Relaxed structures from a DFT study of these cases:
- an In dangling bond (backed by two As and one O) with added F near the interface of HfO2 on In-terminated InAs(001)
- an In dangling bond (backed by two As and one O) near the interface of HfO2 on In-terminated InAs(001)

They can include metastable forms and reference structures, such as a clean host or a free molecule. Learned potentials proposed many of the starting structures, and made any amorphous part.

A periodic cell (As40FH2Hf42In48O95, net moment 1 μB), relaxed in r2SCAN:
228
Lattice="12.2171 0 0 0 12.2171 0 -0.5656 0.4822 28.2393" pbc="T T T"
O 0.877 0.737 0.038
In 12.035 2.761 0.235
In 5.894 3.256 0.199
In 8.613 6.87 0.398
In 9.295 11.901 0.433
In 2.871 0.113 0.714
In 2.765 6.512 0.748
As 10.667 7.95 1.582
As 1.21 4.627 1.707
As 7.365 4.89 1.702
As 10.363 1.622 1.832
As 7.35 10.796 1.763
As 4.575 1.671 1.926
As 4.526 8.028 1.856
As 1.313 10.688 2.003
In 11.929 6.248 3.207
In 9.018 9.277 3.21
In 12.002 0.134 3.334
In 2.89 3.232 3.25
In 8.828 3.269 3.277
In 6.012 0.127 3.45
In 5.895 6.333 3.36
In 2.877 9.259 3.502
As 1.346 1.703 4.804
As 10.44 4.736 4.78
As 4.345 4.777 4.836
As 7.49 7.823 4.841
As 10.438 10.834 4.797
As 7.509 1.68 4.939
As 1.243 7.708 4.859
As 4.421 10.85 4.927
In 12.025 3.25 6.319
In 2.863 0.19 6.377
In 5.889 3.222 6.352
In 8.945 6.233 6.368
In 2.797 6.25 6.405
In 5.93 9.297 6.418
In 11.939 9.357 6.414
In 9.061 12.266 6.537
As 4.332 1.751 7.909
As 10.533 1.765 7.885
As 1.282 4.75 7.945
As 7.369 4.776 7.896
As 10.501 7.698 7.887
As 4.377 7.755 7.898
As 1.426 10.785 7.86
As 7.376 10.828 7.977
F 10.475 10.861 7.974
In 11.908 12.174 9.282
In 5.816 0.168 9.413
In 8.982 3.281 9.354
In 9.12 9.374 9.386
In 2.795 3.226 9.492
In 5.897 6.307 9.5
In 12.003 6.289 9.52
In 2.9 9.287 9.465
As 1.209 1.603 10.84
As 7.449 1.709 10.796
As 4.293 4.827 11.001
As 10.401 4.797 10.991
As 7.466 7.831 10.983
As 4.409 10.807 10.996
As 1.324 7.839 11.055
As 10.663 10.686 11.084
In 8.925 12.256 12.216
In 5.985 3.302 12.316
In 11.939 3.162 12.365
In 2.783 12.367 12.365
In 8.893 6.302 12.603
In 5.979 9.327 12.595
In 2.784 6.326 12.654
In -0.012 9.341 12.832
As 4.479 1.67 13.655
As 10.214 1.697 13.733
As 1.229 4.577 14.012
As 7.716 10.786 13.964
As 7.333 4.692 14.126
As 10.56 7.645 14.19
As 4.293 7.956 14.17
As 1.516 11.071 14.26
In 5.986 12.358 15.113
In 3.085 3.164 15.234
In 11.799 0.431 15.317
In 8.513 2.72 15.503
In 11.508 5.527 15.512
In 5.588 6.098 15.487
In 9.414 9.409 15.764
In 3.233 9.727 15.945
O 11.059 10.795 16.041
O 10.055 4.133 16.137
O 3.906 4.912 16.057
O 5.145 10.817 16.224
O 6.68 1.704 16.435
O 2.728 1.708 16.611
O -0.148 2.009 16.779
H 8.172 9.324 16.958
O 9.422 1.687 17.184
O 1.563 9.255 17.305
O 5.61 6.342 17.642
O 8.424 6.541 17.649
O 10.877 8.362 17.564
O 11.78 5.368 17.685
Hf -0.264 10.122 17.733
Hf 10.701 3.221 17.829
O 4.126 9.054 17.808
Hf 1.45 1.696 18.02
Hf 3.858 5.302 18.065
Hf 5.676 10.369 18.176
Hf 5.834 1.825 18.269
O 4.69 3.371 18.293
O 0.781 11.945 18.278
O 2.27 3.924 18.542
Hf 10.23 6.72 18.494
O 7.525 11.399 18.525
O 4.902 12.295 18.485
O 10.114 10.897 18.613
O 2.284 6.547 18.69
Hf 9.075 0.495 18.801
Hf 7.069 6.807 18.994
O 6.895 8.885 19.012
Hf 2.572 8.68 19.078
O 0.104 3.088 19.2
O 9.743 4.598 19.151
O 7.55 2.035 19.262
Hf 0.758 5.163 19.435
O 10.023 2.126 19.643
O 2.592 1.297 19.674
O 0.456 9.618 19.67
Hf 8.633 9.96 19.719
O 2.891 10.601 19.741
O 9.018 7.781 19.855
O 4.354 5.125 20.041
O 11.751 6.87 19.964
O 7.224 5.075 20.07
Hf 3.464 3.23 20.225
O 4.331 7.917 20.174
O 5.325 10.465 20.236
Hf 8.461 3.507 20.32
O 5.042 1.908 20.413
Hf 1.214 11.503 20.399
Hf 4.228 12.138 20.45
O 11.72 12.527 20.563
O 8.987 11.852 20.746
O 2.133 4.917 20.982
Hf 11.531 2.379 21.101
O 1.834 7.865 21.108
O 10.217 9.539 21.232
Hf -0.065 8.419 21.265
O -0.298 4.545 21.378
Hf 3.456 6.517 21.407
O 6.873 7.306 21.463
Hf 5.61 8.91 21.483
O 7.668 9.769 21.687
O 1.225 2.529 21.815
O 2.639 12.173 21.82
O 5.8 12.359 21.886
O 9.719 3.238 21.986
O 6.968 3.293 22.022
O 8.873 5.854 22.031
Hf 8.869 7.959 22.006
Hf 10.564 11.515 22.079
O 0.396 10.458 22.16
O 3.723 2.929 22.267
Hf 6.896 5.311 22.325
O 4.991 5.616 22.505
Hf 5.501 1.974 22.583
O 10.85 7.447 22.64
O 11.186 1.168 22.704
Hf 10.557 5.103 22.799
O 4.222 8.066 22.764
Hf 1.412 4.474 22.877
Hf 7.15 11.417 23.137
Hf 2.313 1.461 23.213
O 5.581 10.117 23.215
O 2.726 5.887 23.311
O 9.032 12.265 23.411
O 0.083 5.648 23.823
Hf 9.835 1.954 23.974
O 8.598 8.063 23.966
O 10.837 10.626 24.036
O 4.08 1.064 24.08
O 6.691 1.069 24.071
O 11.101 3.519 24.116
O 1.015 0.43 24.343
O 1.882 3.168 24.311
O 6.85 5.356 24.337
Hf 4.527 6.149 24.422
Hf 0.723 10.596 24.364
Hf 4.264 9.263 24.541
O 9.826 5.744 24.667
O 0.382 8.589 24.682
O 2.743 10.587 24.7
Hf 10.589 7.834 24.797
O 8.382 3.036 24.867
O 7.752 10.541 24.942
O 5.759 7.823 25.05
O 3.192 7.658 25.246
O 4.135 4.543 25.417
O 10.635 0.958 25.521
Hf 9.604 11.212 25.64
Hf 11.584 4.817 25.705
Hf 7.471 8.594 25.711
Hf 6.999 1.832 25.929
Hf 8.254 4.88 25.873
O 9.704 9.141 26.032
O 5.054 10.444 26.035
Hf 3.914 12.256 25.979
Hf 1.352 7.375 26.087
O 1.373 5.344 26.174
O 11.527 6.827 26.242
Hf 0.337 1.003 26.29
Hf 2.534 3.67 26.283
O 0.22 11.11 26.312
O 2.425 1.443 26.491
O 8.213 0.497 26.625
O 0.265 3.128 26.558
O 8.095 6.765 26.596
O 5.276 1.271 26.676
O 6.906 3.648 26.953
O 10.027 4.345 26.951
H 2.905 6.716 27.395
O 1.021 8.451 27.73
O 6.924 8.904 27.653
O 10.082 11.187 27.653
O 3.501 11.486 27.834
O 3.367 4.06 27.985
In -0.412 10.009 28.157
In 5.174 10.107 28.2

A periodic cell (As40FH2Hf42In48O95, charge +1), relaxed in r2SCAN:
228
Lattice="12.2171 0 0 0 12.2171 0 -0.5656 0.4822 28.2393" pbc="T T T"
O 0.843 0.74 0.035
In 12.009 2.757 0.224
In 5.874 3.189 0.15
In 8.603 6.87 0.4
In 9.289 11.912 0.434
In 2.847 0.122 0.691
In 2.735 6.517 0.751
As 7.364 4.833 1.635
As 10.645 7.96 1.605
As 1.185 4.624 1.704
As 7.346 10.784 1.754
As 10.356 1.621 1.852
As 4.549 1.663 1.926
As 4.51 8.021 1.859
As 1.274 10.7 1.986
In 2.868 3.226 3.231
In 11.887 6.225 3.195
In 8.989 9.291 3.217
In 8.848 3.308 3.259
In 5.861 6.229 3.258
In 5.996 0.105 3.403
In 11.975 0.119 3.353
In 2.845 9.286 3.458
As 7.474 7.7 4.734
As 1.334 1.696 4.798
As 10.427 4.747 4.833
As 4.313 4.766 4.832
As 1.25 7.682 4.827
As 7.441 1.733 4.882
As 10.411 10.825 4.87
As 4.377 10.891 4.928
In 5.602 8.927 6.057
In 12.04 3.239 6.315
In 11.99 9.281 6.337
In 2.793 0.19 6.406
In 9.067 0.293 6.371
In 5.856 3.247 6.356
In 2.74 6.199 6.402
In 8.925 6.266 6.402
F 7.201 9.725 7.342
As 10.589 1.737 7.929
As 4.305 1.751 7.903
As 7.385 4.755 7.906
As 4.291 7.704 7.932
As 10.457 7.809 7.919
As 1.323 10.792 7.876
As 1.237 4.748 7.973
As 7.824 11.179 8.347
In 9.003 3.272 9.367
In -0.155 12.327 9.416
In 5.749 0.234 9.479
In 2.819 3.278 9.482
In 5.908 6.289 9.466
In 11.982 6.336 9.508
In 2.837 9.303 9.46
In 9.187 9.258 9.717
As 7.477 1.707 10.82
As 1.295 1.687 10.936
As 4.325 4.843 11.014
As 10.41 4.814 10.988
As 4.397 10.784 10.988
As 1.329 7.831 11.074
As 7.418 7.795 11.052
As 10.773 10.765 11.125
In 8.947 12.256 12.245
In 6.001 3.316 12.335
In 11.929 3.207 12.405
In 2.83 12.358 12.406
In 8.915 6.28 12.639
In 5.973 9.361 12.642
In 2.8 6.326 12.665
In 0.055 9.348 12.874
As 4.521 1.67 13.679
As 10.221 1.711 13.751
As 1.255 4.585 14.037
As 7.755 10.772 13.984
As 7.342 4.699 14.151
As 10.588 7.649 14.192
As 4.29 7.967 14.184
As 1.542 11.096 14.3
In 6.031 12.352 15.126
In 3.112 3.163 15.249
In 11.799 0.44 15.337
In 8.522 2.73 15.522
In 11.531 5.535 15.528
In 5.594 6.115 15.5
In 9.463 9.357 15.833
In 3.246 9.74 15.967
O 11.081 10.791 16.044
O 10.071 4.142 16.142
O 3.918 4.921 16.062
O 5.168 10.815 16.226
O 6.699 1.709 16.443
O 2.742 1.706 16.617
O -0.133 2.018 16.784
H 8.14 9.334 16.937
O 9.441 1.69 17.188
O 1.57 9.254 17.315
O 5.618 6.351 17.649
O 10.868 8.37 17.556
O 11.792 5.376 17.693
O 8.432 6.55 17.652
Hf -0.244 10.136 17.747
Hf 10.714 3.228 17.837
O 4.136 9.061 17.818
Hf 1.463 1.703 18.026
Hf 3.868 5.306 18.074
Hf 5.691 10.373 18.182
Hf 5.843 1.829 18.276
O 4.699 3.375 18.295
O 0.788 11.949 18.279
O 2.28 3.926 18.548
Hf 10.236 6.72 18.505
O 7.535 11.406 18.53
O 4.912 12.298 18.489
O 10.12 10.897 18.613
O 2.294 6.549 18.699
Hf 9.085 0.5 18.807
Hf 7.077 6.814 19.001
O 6.908 8.89 19.018
Hf 2.581 8.682 19.09
O 0.114 3.093 19.206
O 9.751 4.607 19.154
O 7.56 2.04 19.265
Hf 0.768 5.169 19.444
O 10.031 2.134 19.646
O 2.599 1.299 19.682
O 0.462 9.622 19.68
Hf 8.642 9.966 19.728
O 2.896 10.605 19.747
O 9.026 7.782 19.863
O 4.363 5.127 20.049
O 11.759 6.877 19.968
O 7.231 5.08 20.075
Hf 3.472 3.232 20.232
O 4.337 7.918 20.182
O 5.332 10.466 20.241
Hf 8.468 3.512 20.324
O 5.052 1.912 20.416
Hf 1.223 11.508 20.413
Hf 4.236 12.139 20.453
O 11.727 12.53 20.563
O 8.995 11.856 20.749
O 2.142 4.918 20.992
Hf 11.541 2.382 21.105
O 1.839 7.867 21.116
O 10.223 9.542 21.238
Hf -0.059 8.422 21.273
O -0.291 4.55 21.383
Hf 3.461 6.519 21.418
O 6.876 7.31 21.468
Hf 5.613 8.913 21.491
O 7.673 9.772 21.695
O 1.233 2.531 21.822
O 2.649 12.174 21.829
O 5.805 12.361 21.889
O 9.726 3.24 21.991
O 6.975 3.296 22.026
O 8.876 5.857 22.038
Hf 8.874 7.961 22.012
Hf 10.569 11.518 22.084
O 0.403 10.464 22.167
O 3.731 2.927 22.274
Hf 6.899 5.315 22.327
O 4.994 5.619 22.516
Hf 5.51 1.977 22.585
O 10.853 7.449 22.646
O 11.194 1.169 22.708
Hf 10.563 5.107 22.802
O 4.223 8.072 22.772
Hf 1.416 4.476 22.885
Hf 7.154 11.416 23.138
Hf 2.321 1.462 23.218
O 5.583 10.121 23.222
O 2.731 5.889 23.323
O 9.034 12.27 23.413
O 0.087 5.653 23.829
Hf 9.837 1.961 23.967
O 8.602 8.066 23.974
O 10.838 10.627 24.038
O 4.083 1.067 24.097
O 6.691 1.067 24.074
O 11.108 3.522 24.118
O 1.02 0.434 24.35
O 1.889 3.167 24.318
O 6.855 5.361 24.343
Hf 4.53 6.152 24.434
Hf 0.725 10.6 24.366
Hf 4.264 9.27 24.546
O 9.829 5.743 24.673
O 0.384 8.593 24.684
O 2.742 10.591 24.713
Hf 10.591 7.838 24.801
O 8.385 3.038 24.867
O 7.757 10.542 24.947
O 5.762 7.83 25.057
O 3.197 7.664 25.258
O 4.138 4.552 25.439
O 10.627 0.965 25.522
Hf 9.606 11.217 25.64
Hf 11.586 4.821 25.708
Hf 7.475 8.596 25.714
Hf 7.003 1.834 25.923
Hf 8.253 4.885 25.869
O 9.715 9.147 26.042
O 5.057 10.459 26.039
Hf 3.922 12.269 25.99
Hf 1.352 7.381 26.086
O 1.373 5.351 26.176
O 11.527 6.83 26.247
Hf 0.326 1.008 26.284
Hf 2.526 3.675 26.288
O 0.204 11.115 26.312
O 2.419 1.437 26.519
O 8.209 0.5 26.632
O 0.27 3.133 26.56
O 8.103 6.77 26.6
O 5.271 1.306 26.697
O 6.909 3.649 26.94
O 10.032 4.339 26.959
H 2.894 6.719 27.408
O 1.006 8.456 27.732
O 6.913 8.9 27.659
O 10.068 11.188 27.661
O 3.504 11.487 27.846
O 3.346 4.053 28
In -0.435 10.002 28.138
In 5.157 10.092 28.194

A periodic cell (As40FH2Hf42In48O95, charge +1), relaxed in r2SCAN:
228
Lattice="12.2171 0 0 0 12.2171 0 -0.5656 0.4822 28.2393" pbc="T T T"
In 11.907 2.938 0.22
In 5.899 3.234 0.176
O 0.81 0.807 0.26
In 8.608 6.842 0.379
In 9.232 11.881 0.403
In 2.968 0.079 0.7
In 2.769 6.506 0.729
As 10.668 7.917 1.561
As 10.214 1.689 1.748
As 1.217 4.641 1.716
As 7.363 4.873 1.681
As 4.542 8 1.837
As 7.33 10.782 1.763
As 4.596 1.68 1.94
As 1.386 10.52 1.93
In 0.167 0.462 2.51
In 8.968 9.21 3.136
In 11.935 6.24 3.207
In 2.912 3.244 3.26
In 8.833 3.363 3.323
In 5.882 6.294 3.335
In 5.998 0.11 3.447
In 2.989 9.249 3.545
As 1.31 1.651 4.663
As 4.354 4.771 4.844
As 10.462 4.772 4.828
As 1.341 7.653 4.826
As 7.456 7.768 4.81
As 7.444 1.758 4.895
As 4.469 10.851 4.988
As 10.237 10.572 5.105
F 9.192 9.545 6.193
In 2.832 0.202 6.316
In 12.06 3.208 6.259
In 5.87 3.26 6.398
In 2.849 6.227 6.443
In 8.969 6.302 6.399
In -0.035 9.216 6.427
In 8.944 0.306 6.488
In 6.025 9.307 6.453
As 4.312 1.732 7.894
As 10.598 1.735 7.911
As 1.286 4.719 7.929
As 7.413 4.786 7.909
As 10.556 7.747 7.948
As 4.409 7.786 7.908
As 1.417 10.838 7.898
As 7.471 10.889 8.015
In 5.831 0.186 9.412
In 9.009 3.275 9.365
In -0.173 12.303 9.409
In 2.825 3.243 9.475
In -0.179 6.273 9.529
In 5.892 6.288 9.487
In 2.92 9.301 9.476
In 9.027 9.27 9.486
As 7.45 1.732 10.803
As 1.28 1.668 10.93
As 4.303 4.83 11.015
As 10.423 4.797 11
As 7.429 7.788 11.039
As 10.654 10.711 10.994
As 4.432 10.819 11
As 1.354 7.835 11.055
In 8.935 12.267 12.184
In 5.997 3.319 12.328
In 11.928 3.187 12.417
In 2.829 12.358 12.403
In 8.924 6.289 12.627
In 5.979 9.352 12.623
In 2.801 6.336 12.667
In -0.009 9.354 12.78
As 4.508 1.68 13.681
As 10.21 1.687 13.743
As 1.248 4.591 14.038
As 7.748 10.802 13.957
As 7.342 4.701 14.145
As 10.581 7.665 14.189
As 4.301 7.967 14.189
As 1.508 11.07 14.259
In 6.016 12.36 15.122
In 11.805 0.435 15.324
In 3.099 3.167 15.251
In 8.521 2.731 15.512
In 11.524 5.545 15.525
In 5.596 6.108 15.501
In 9.42 9.421 15.76
In 3.232 9.739 15.954
O 10.073 4.142 16.141
O 3.914 4.921 16.073
O 11.062 10.806 16.059
O 5.157 10.824 16.229
O 6.688 1.709 16.451
O 2.733 1.711 16.627
O -0.146 2.011 16.791
H 8.178 9.332 16.953
O 9.422 1.7 17.201
O 1.562 9.265 17.322
O 10.879 8.371 17.579
O 11.785 5.38 17.702
O 5.613 6.35 17.657
O 8.43 6.55 17.661
Hf -0.265 10.13 17.749
Hf 10.706 3.23 17.837
O 4.123 9.074 17.821
Hf 1.451 1.702 18.031
Hf 3.863 5.307 18.079
Hf 5.68 10.382 18.181
Hf 5.834 1.831 18.277
O 4.689 3.377 18.308
O 0.782 11.953 18.296
Hf 10.235 6.73 18.507
O 7.528 11.408 18.539
O 4.898 12.303 18.5
O 2.271 3.93 18.559
O 10.115 10.91 18.638
O 2.288 6.552 18.712
Hf 9.075 0.507 18.814
Hf 7.072 6.817 19.001
O 6.896 8.894 19.023
Hf 2.572 8.689 19.088
O 0.104 3.093 19.216
O 9.743 4.603 19.163
O 7.546 2.038 19.279
Hf 0.76 5.171 19.449
O 2.579 1.297 19.697
O 10.022 2.133 19.658
O 0.452 9.632 19.691
Hf 8.633 9.97 19.73
O 2.887 10.604 19.772
O 9.023 7.793 19.869
O 11.752 6.88 19.983
O 4.356 5.127 20.059
O 7.227 5.081 20.082
Hf 3.458 3.237 20.239
O 4.332 7.918 20.178
O 5.326 10.476 20.243
Hf 8.465 3.508 20.33
O 5.033 1.917 20.431
Hf 1.212 11.52 20.413
Hf 4.221 12.143 20.463
O 11.706 12.532 20.577
O 8.971 11.861 20.777
O 2.134 4.919 21.002
Hf 11.53 2.386 21.114
O 1.835 7.873 21.125
Hf -0.06 8.43 21.277
O 10.218 9.549 21.256
O -0.292 4.552 21.388
Hf 3.453 6.524 21.415
O 6.873 7.312 21.466
Hf 5.61 8.917 21.479
O 7.669 9.769 21.697
O 1.217 2.534 21.846
O 2.63 12.185 21.851
O 5.786 12.366 21.897
O 9.725 3.242 22.001
O 6.959 3.298 22.027
O 8.872 5.861 22.044
Hf 8.872 7.965 22.012
Hf 10.565 11.524 22.091
O 0.397 10.482 22.188
O 3.705 2.932 22.291
Hf 6.888 5.318 22.305
O 4.987 5.625 22.52
Hf 5.489 1.988 22.585
O 11.208 1.168 22.73
O 10.852 7.452 22.653
Hf 10.563 5.115 22.796
O 4.219 8.081 22.763
Hf 1.419 4.471 22.894
Hf 7.157 11.427 23.118
Hf 2.288 1.46 23.246
O 5.589 10.126 23.215
O 2.728 5.891 23.33
O 9.037 12.283 23.451
O 0.093 5.664 23.832
Hf 9.87 1.956 24.005
O 8.61 8.068 23.981
O 4.051 1.077 24.124
O 6.673 1.075 24.067
O 11.131 3.526 24.111
O 10.848 10.655 24.058
O 1.888 3.174 24.349
O 6.849 5.357 24.334
Hf 4.521 6.145 24.436
Hf 0.721 10.627 24.391
O 1.018 0.472 24.466
Hf 4.265 9.27 24.527
O 9.832 5.737 24.668
O 0.381 8.615 24.7
O 2.747 10.602 24.711
Hf 10.595 7.836 24.803
O 8.397 3.032 24.873
O 7.76 10.535 24.927
O 5.757 7.828 25.05
O 3.198 7.668 25.247
O 4.13 4.547 25.448
O 10.651 0.97 25.572
Hf 9.594 11.223 25.633
Hf 11.6 4.813 25.691
Hf 7.468 8.6 25.695
Hf 8.233 4.892 25.837
Hf 6.985 1.838 25.912
O 5.074 10.457 26.015
Hf 3.92 12.241 25.981
Hf 1.36 7.367 26.069
O 9.736 9.16 26.05
O 1.373 5.331 26.188
O 11.533 6.82 26.238
Hf 2.529 3.665 26.317
Hf 0.311 0.987 26.427
O 0.224 11.106 26.367
O 8.19 0.49 26.601
O 2.395 1.397 26.645
O 0.247 3.112 26.608
O 8.1 6.772 26.579
O 5.261 1.289 26.685
O 6.902 3.658 26.933
O 10.032 4.382 26.955
H 2.917 6.707 27.382
O 6.942 8.901 27.649
O 1.021 8.425 27.715
O 10.084 11.223 27.663
O 3.551 11.434 27.837
O 3.368 4.071 28.011
In -0.479 9.919 28.101
In 5.191 10.067 28.185

A periodic cell (As40FH2Hf42In48O95, charge +1), relaxed in r2SCAN:
228
Lattice="12.2171 0 0 0 12.2171 0 -0.5656 0.4822 28.2393" pbc="T T T"
O 0.856 0.754 0.041
In 12.024 2.786 0.212
In 5.898 3.261 0.186
In 8.619 6.881 0.396
In 9.296 11.895 0.434
In 2.879 0.151 0.673
In 2.771 6.519 0.746
As 10.681 7.963 1.576
As 1.216 4.63 1.701
As 7.376 4.895 1.701
As 10.346 1.655 1.796
As 4.568 8.017 1.829
As 7.373 10.776 1.785
As 4.583 1.681 1.92
As 1.34 10.718 2.003
In 2.916 3.255 3.231
In 11.891 6.223 3.165
In 9.064 9.277 3.221
In 12.034 0.228 3.252
In 8.845 3.289 3.264
In 5.992 0.105 3.42
In 5.923 6.342 3.36
In 2.958 9.287 3.442
As 1.378 1.726 4.793
As 10.454 4.722 4.811
As 4.362 4.791 4.836
As 1.338 7.641 4.767
As 10.463 10.947 4.752
As 7.464 1.703 4.9
As 7.518 7.838 4.854
As 4.445 10.847 4.966
In 0.15 9.63 5.942
In 12.041 3.213 6.325
In 8.826 6.12 6.33
In 2.887 0.223 6.372
In 8.992 0.155 6.424
In 5.848 3.205 6.351
In 2.845 6.248 6.427
In 5.985 9.312 6.44
F 10.792 8.803 7.242
As 4.351 1.723 7.936
As 10.542 1.686 7.888
As 1.292 4.744 7.941
As 7.332 4.694 7.942
As 4.407 7.775 7.906
As 1.418 10.84 7.878
As 7.508 10.81 7.994
As 10.118 7.41 8.285
In 8.978 3.207 9.366
In 11.996 12.275 9.372
In 5.872 12.358 9.4
In 2.805 3.214 9.478
In 5.835 6.243 9.495
In 2.909 9.285 9.452
In -0.104 6.236 9.616
In 8.811 9.243 9.716
As 7.44 1.69 10.832
As 1.233 1.638 10.904
As 4.262 4.794 11.035
As 10.37 4.787 10.984
As 10.63 10.67 10.986
As 4.41 10.813 10.98
As 1.358 7.863 11.084
As 7.268 7.711 11.175
In 8.92 12.225 12.213
In 5.97 3.286 12.335
In 11.894 3.164 12.402
In 2.804 12.353 12.383
In 2.776 6.315 12.685
In 8.89 6.253 12.671
In 5.88 9.367 12.698
In -0.04 9.359 12.811
As 4.483 1.653 13.683
As 10.193 1.665 13.743
As 1.222 4.56 14.024
As 7.728 10.76 13.979
As 7.313 4.664 14.157
As 10.566 7.641 14.192
As 4.239 7.944 14.229
As 1.498 11.072 14.256
In 6.008 12.344 15.125
In 3.089 3.157 15.25
In 11.795 0.43 15.333
In 8.51 2.708 15.52
In 11.516 5.524 15.525
In 5.585 6.098 15.506
In 9.444 9.36 15.828
In 3.211 9.739 15.972
O 11.065 10.787 16.047
O 10.059 4.128 16.133
O 3.898 4.912 16.063
O 5.137 10.81 16.225
O 6.684 1.695 16.443
O 2.725 1.699 16.618
O -0.147 2.009 16.782
H 8.132 9.332 16.944
O 9.427 1.685 17.191
O 1.555 9.255 17.32
O 10.858 8.367 17.555
O 11.779 5.372 17.689
O 5.608 6.341 17.652
O 8.422 6.548 17.653
Hf 10.701 3.223 17.835
O 4.122 9.059 17.822
Hf -0.262 10.134 17.751
Hf 1.448 1.698 18.029
Hf 3.855 5.3 18.075
Hf 5.675 10.369 18.181
Hf 5.832 1.824 18.277
O 4.687 3.369 18.294
O 0.777 11.946 18.28
Hf 10.226 6.719 18.504
O 7.524 11.402 18.533
O 4.9 12.294 18.49
O 2.268 3.922 18.55
O 10.109 10.896 18.619
O 2.283 6.546 18.698
Hf 9.073 0.498 18.812
Hf 7.067 6.811 19.002
O 6.895 8.887 19.02
Hf 2.572 8.679 19.094
O 0.102 3.091 19.203
O 9.742 4.603 19.152
O 7.549 2.038 19.267
Hf 0.758 5.166 19.444
O 10.022 2.131 19.648
O 2.586 1.291 19.683
O 0.454 9.623 19.682
Hf 8.629 9.964 19.731
O 2.888 10.601 19.752
O 9.019 7.785 19.861
O 4.354 5.121 20.049
O 11.751 6.877 19.967
O 7.225 5.078 20.076
Hf 3.461 3.229 20.233
O 4.332 7.915 20.182
O 5.325 10.466 20.242
Hf 8.461 3.509 20.326
O 5.04 1.909 20.417
Hf 1.218 11.51 20.412
Hf 4.23 12.137 20.457
O 11.719 12.529 20.565
O 8.986 11.856 20.755
O 2.133 4.921 20.99
Hf 11.534 2.381 21.105
O 1.835 7.867 21.116
O 10.218 9.543 21.242
Hf -0.063 8.422 21.273
O -0.297 4.549 21.38
Hf 3.458 6.517 21.416
O 6.875 7.308 21.468
Hf 5.611 8.912 21.489
O 7.669 9.77 21.694
O 1.23 2.534 21.818
O 2.643 12.175 21.832
O 5.803 12.363 21.891
O 9.722 3.239 21.992
O 6.972 3.295 22.026
O 8.876 5.857 22.035
Hf 8.872 7.961 22.011
Hf 10.567 11.518 22.086
O 0.4 10.466 22.169
O 3.727 2.932 22.275
Hf 6.899 5.314 22.328
O 4.995 5.619 22.513
Hf 5.506 1.977 22.589
O 10.852 7.45 22.646
O 11.195 1.17 22.711
Hf 10.561 5.108 22.801
O 4.224 8.07 22.772
Hf 1.415 4.476 22.884
Hf 7.154 11.422 23.139
Hf 2.319 1.467 23.217
O 5.585 10.121 23.219
O 2.731 5.888 23.32
O 9.036 12.271 23.418
O 0.087 5.657 23.824
Hf 9.839 1.961 23.973
O 8.602 8.066 23.972
O 10.843 10.633 24.045
O 4.082 1.07 24.092
O 6.695 1.073 24.077
O 11.109 3.525 24.117
O 1.889 3.171 24.321
O 6.859 5.361 24.342
O 1.025 0.441 24.356
Hf 4.531 6.155 24.429
Hf 0.731 10.605 24.365
Hf 4.269 9.269 24.544
O 9.832 5.75 24.672
O 0.388 8.6 24.687
O 2.75 10.594 24.71
Hf 10.594 7.843 24.8
O 8.389 3.04 24.876
O 7.757 10.545 24.944
O 5.763 7.829 25.058
O 3.197 7.665 25.252
O 4.145 4.55 25.429
O 10.634 0.966 25.526
Hf 9.606 11.216 25.643
Hf 11.594 4.829 25.701
Hf 7.478 8.6 25.709
Hf 7.005 1.836 25.933
Hf 8.258 4.888 25.871
O 9.708 9.148 26.038
O 5.066 10.457 26.034
Hf 3.924 12.262 25.982
Hf 1.358 7.388 26.089
O 1.382 5.357 26.174
O 11.534 6.837 26.246
Hf 0.332 1.015 26.29
Hf 2.539 3.682 26.289
O 0.232 11.122 26.319
O 2.429 1.443 26.529
O 8.212 0.495 26.634
O 0.278 3.141 26.555
O 8.1 6.771 26.603
O 5.279 1.286 26.683
O 6.914 3.655 26.958
O 10.041 4.354 26.954
H 2.912 6.723 27.397
O 1.029 8.462 27.74
O 6.938 8.916 27.655
O 10.093 11.19 27.662
O 3.523 11.491 27.845
O 3.368 4.078 27.995
In -0.384 10.035 28.154
In 5.195 10.12 28.192
